Relaxed crystal structures

BaCaMn2O6 (P-62c), relaxed in r2SCAN:
{"group": "P-62c", "cell": {"a": 5.513, "c": 8.998}, "sites": [["Ba", "2a", 0, 0, 0], ["Ca", "2c", "1/3", "2/3", 0.25], ["Mn", "4f", "1/3", "2/3", 0.612], ["O", "6g", 0.486, 0, 0], ["O", "6h", 0.2123, 0.3691, 0.75]]}

BaCaMn2O6 (P31c), relaxed in r2SCAN:
{"group": "P31c", "cell": {"a": 5.488, "c": 9.192}, "sites": [["Ca", "2a", 0, 0, 0.027], ["Ba", "2b", "1/3", "2/3", 0.2225], ["Mn", "2b", "1/3", "2/3", 0.5766], ["Mn", "2b", "1/3", "2/3", 0.8539], ["O", "6c", 0.4373, -0.0045, -0.0342], ["O", "6c", 0.2047, 0.3695, 0.7111]]}

BaPbMn2O6 (P63/mmc), relaxed in r2SCAN:
{"group": "P6_3/mmc", "cell": {"a": 5.585, "c": 9.098}, "sites": [["Ba", "2a", 0, 0, 0], ["Pb", "2c", "1/3", "2/3", 0.25], ["Mn", "4f", "1/3", "2/3", 0.612], ["O", "6g", 0.5, 0, 0], ["O", "6h", 0.8134, 0.6268, 0.25]]}

BaPbMn2O6 (P63mc), relaxed in r2SCAN:
{"group": "P6_3mc", "cell": {"a": 5.572, "c": 9.215}, "sites": [["Ba", "2b", "1/3", "2/3", 0], ["Pb", "2a", 0, 0, 0.2097], ["Mn", "2b", "1/3", "2/3", 0.3668], ["Mn", "2b", "1/3", "2/3", 0.6439], ["O", "6c", 0.1864, 0.8136, 0.5097], ["O", "6c", 0.4983, 0.5017, 0.256]]}
